Relaxed structures: Pnma SrH2(001) on P63/mmc WSe2(0001)

3 cells of SrH2(001) on 8 of WSe2(0001), with [100] along [11-20]; the film is strained by +4.4% and −0.6% in the plane and −0.6% along its normal. The learned potential PET-MAD placed the film on the substrate, for up to three pairs of terminations. DFT then relaxed up to 6 Å on each side of the interface, with the rest of the substrate held and the rest of the film rigid, and the same atoms of each slab alone.

The interface (60 H, 64 Se, 30 Sr and 32 W atoms), relaxed in r2SCAN+rVV10:
186
Lattice="6.5986 0 0 0 11.4292 0 0 0 56" pbc="T T F"
Se 1.656 0.946 6.872
Se 4.955 0.946 6.872
Se 0.006 3.803 6.872
Se 3.306 3.803 6.872
Se 1.656 6.66 6.872
Se 4.955 6.66 6.872
Se 0.006 9.518 6.872
Se 3.306 9.518 6.872
W 0.004 1.898 8.535
W 3.303 1.898 8.535
W 1.653 4.755 8.535
W 4.953 4.755 8.535
W 0.004 7.613 8.535
W 3.303 7.613 8.535
W 1.653 10.47 8.535
W 4.953 10.47 8.535
Se 1.653 0.945 10.196
Se 4.953 0.945 10.196
Se 0.004 3.803 10.196
Se 3.303 3.803 10.196
Se 1.653 6.66 10.196
Se 4.953 6.66 10.196
Se 0.004 9.517 10.196
Se 3.303 9.517 10.196
Se 0 1.905 13.512
Se 3.299 1.905 13.512
Se 1.65 4.762 13.512
Se 4.949 4.762 13.512
Se 0 7.619 13.512
Se 3.299 7.619 13.512
Se 1.65 10.477 13.512
Se 4.949 10.477 13.512
W 1.65 0.952 15.178
W 4.949 0.952 15.178
W 0 3.81 15.178
W 3.299 3.81 15.178
W 1.65 6.667 15.178
W 4.949 6.667 15.178
W 0 9.524 15.178
W 3.299 9.524 15.178
Se 0 1.905 16.844
Se 3.299 1.905 16.844
Se 1.65 4.762 16.844
Se 4.949 4.762 16.844
Se 0 7.619 16.844
Se 3.299 7.619 16.844
Se 1.65 10.477 16.844
Se 4.949 10.477 16.844
Se 1.65 0.952 20.053
Se 4.949 0.952 20.053
Se 0 3.81 20.053
Se 3.299 3.81 20.053
Se 1.65 6.667 20.053
Se 4.949 6.667 20.053
Se 0 9.524 20.053
Se 3.299 9.524 20.053
W 0 1.905 21.72
W 3.299 1.905 21.72
W 1.65 4.762 21.72
W 4.949 4.762 21.72
W 0 7.619 21.72
W 3.299 7.619 21.72
W 1.65 10.477 21.72
W 4.949 10.477 21.72
Se 1.65 0.952 23.386
Se 4.949 0.952 23.386
Se 0 3.81 23.386
Se 3.299 3.81 23.386
Se 1.65 6.667 23.386
Se 4.949 6.667 23.386
Se 0 9.524 23.386
Se 3.299 9.524 23.386
Se 3.28 1.916 26.654
Se 6.573 1.918 26.664
Se 1.622 4.773 26.665
Se 4.92 4.771 26.654
Se 3.276 7.632 26.654
Se 6.562 7.63 26.66
Se 1.624 10.485 26.662
Se 4.919 10.497 26.651
W 1.637 0.969 28.318
W 4.918 0.961 28.331
W 3.282 3.814 28.325
W 6.561 3.828 28.327
W 1.625 6.689 28.318
W 4.912 6.664 28.33
W 3.285 9.534 28.324
W 6.555 9.543 28.32
Se 3.276 1.918 30.008
Se 6.585 1.913 29.983
Se 1.63 4.782 29.981
Se 4.911 4.768 30.009
Se 3.272 7.634 29.994
Se 6.561 7.637 29.976
Se 1.621 10.479 29.977
Se 4.921 10.492 30.006
H 6.039 5.732 32.736
H 6.043 9.497 32.734
H 5.963 1.897 32.926
H 3.345 3.802 33.048
Sr 0.877 0.007 33.091
Sr 0.867 3.793 33.079
Sr 0.948 7.612 33.109
H 3.348 11.428 33.06
H 3.393 7.612 33.157
H 1.662 1.903 34.276
H 1.678 5.682 34.277
H 1.681 9.541 34.279
Sr 4.091 1.901 34.484
Sr 4.139 5.698 34.46
Sr 4.142 9.528 34.461
H 6.039 3.837 35.096
H 6.072 7.614 35.09
H 6.043 11.391 35.102
H 2.715 0.007 36.033
H 2.717 3.794 36.033
H 2.703 7.613 36.029
Sr 0.785 1.901 36.528
Sr 0.797 5.71 36.531
Sr 0.798 9.52 36.532
H 4.894 1.9 36.804
H 4.889 5.713 36.8
H 4.889 9.516 36.8
H 0.166 3.805 37.841
H 0.166 7.615 37.841
H 0.166 11.425 37.841
Sr 4.27 3.805 38.145
Sr 4.27 7.614 38.145
Sr 4.27 11.424 38.145
H 2.343 1.9 38.593
H 2.343 5.71 38.593
H 2.343 9.52 38.593
H 5.638 1.902 39.669
H 5.638 5.712 39.669
H 5.638 9.521 39.669
Sr 0.971 3.806 40.12
Sr 0.971 7.616 40.12
Sr 0.971 11.426 40.12
H 3.467 3.803 40.423
H 3.467 7.613 40.423
H 3.467 11.423 40.423
H 1.6 1.9 41.459
H 1.6 5.709 41.459
H 1.6 9.519 41.459
Sr 4.095 1.897 41.766
Sr 4.095 5.707 41.766
Sr 4.095 9.517 41.766
H 6.026 3.802 42.216
H 6.026 7.612 42.216
H 6.026 11.422 42.216
H 2.726 3.801 43.289
H 2.726 7.611 43.289
H 2.726 11.421 43.289
Sr 0.798 1.897 43.74
Sr 0.798 5.707 43.74
Sr 0.798 9.517 43.74
H 4.9 1.899 44.044
H 4.9 5.708 44.044
H 4.9 9.518 44.044
H 0.168 3.803 45.07
H 0.168 7.613 45.07
H 0.168 11.422 45.07
Sr 4.264 3.803 45.342
Sr 4.264 7.612 45.342
Sr 4.264 11.422 45.342
H 2.351 1.896 45.791
H 2.351 5.706 45.791
H 2.351 9.515 45.791
H 5.613 1.895 46.802
H 5.613 5.704 46.802
H 5.613 9.514 46.802
Sr 0.933 3.798 47.423
Sr 0.933 7.607 47.423
Sr 0.933 11.417 47.423
H 3.38 3.798 47.562
H 3.38 7.608 47.562
H 3.38 11.418 47.562
H 1.722 1.895 48.745
H 1.722 5.704 48.745
H 1.722 9.514 48.745
Sr 4.152 1.893 48.78
Sr 4.152 5.703 48.78
Sr 4.152 9.513 48.78
H 5.568 3.8 49.173
H 5.568 7.609 49.173
H 5.568 11.419 49.173

The strained slab of Pnma SrH2(001) alone (60 H and 30 Sr atoms), relaxed in r2SCAN+rVV10:
90
Lattice="6.5986 0 0 0 11.4292 0 0 0 30.24" pbc="T T F"
H 6.067 1.901 6.871
H 6.067 5.711 6.871
H 6.067 9.521 6.871
Sr 0.897 3.806 7.285
H 3.33 3.806 7.27
Sr 0.897 7.616 7.285
H 3.33 7.615 7.27
Sr 0.897 11.426 7.285
H 3.33 11.425 7.27
H 1.668 1.901 8.474
H 1.668 5.711 8.474
H 1.668 9.521 8.474
Sr 4.128 1.901 8.627
Sr 4.128 5.71 8.627
Sr 4.128 9.52 8.627
H 6.035 3.806 9.255
H 6.035 7.616 9.255
H 6.035 11.426 9.255
H 2.708 3.808 10.207
H 2.708 7.617 10.207
H 2.708 11.427 10.207
Sr 0.795 1.903 10.718
Sr 0.795 5.713 10.718
Sr 0.795 9.523 10.718
H 4.89 1.903 10.962
H 4.89 5.712 10.962
H 4.89 9.522 10.962
H 0.16 -0.001 12.009
H 0.16 3.809 12.009
H 0.16 7.618 12.009
Sr 4.263 3.808 12.313
Sr 4.263 7.617 12.313
Sr 4.263 11.427 12.313
H 2.336 1.904 12.76
H 2.336 5.713 12.76
H 2.336 9.523 12.76
H 5.631 1.905 13.837
H 5.631 5.715 13.837
H 5.631 9.524 13.837
Sr 0.964 0 14.287
Sr 0.964 3.809 14.287
Sr 0.964 7.619 14.287
H 3.46 3.806 14.591
H 3.46 7.616 14.591
H 3.46 11.426 14.591
H 1.594 1.903 15.627
H 1.594 5.713 15.627
H 1.594 9.522 15.627
Sr 4.088 1.901 15.933
Sr 4.088 5.71 15.933
Sr 4.088 9.52 15.933
H 6.02 3.805 16.383
H 6.02 7.615 16.383
H 6.02 11.425 16.383
H 2.719 3.804 17.457
H 2.719 7.614 17.457
H 2.719 11.424 17.457
Sr 0.791 1.901 17.907
Sr 0.791 5.71 17.907
Sr 0.791 9.52 17.907
H 4.893 1.902 18.212
H 4.893 5.712 18.212
H 4.893 9.521 18.212
H 0.162 3.806 19.237
H 0.162 7.616 19.237
H 0.162 11.426 19.237
Sr 4.257 3.806 19.509
Sr 4.257 7.615 19.509
Sr 4.257 11.425 19.509
H 2.345 1.899 19.958
H 2.345 5.709 19.958
H 2.345 9.518 19.958
H 5.606 1.898 20.969
H 5.606 5.707 20.969
H 5.606 9.517 20.969
Sr 0.926 3.801 21.591
Sr 0.926 7.611 21.591
Sr 0.926 11.42 21.591
H 3.374 3.801 21.729
H 3.374 7.611 21.729
H 3.374 11.421 21.729
H 1.715 1.898 22.912
Sr 4.145 1.897 22.947
H 1.715 5.707 22.912
Sr 4.145 5.706 22.947
H 1.715 9.517 22.912
Sr 4.145 9.516 22.947
H 5.562 3.803 23.34
H 5.562 7.612 23.34
H 5.562 11.422 23.34
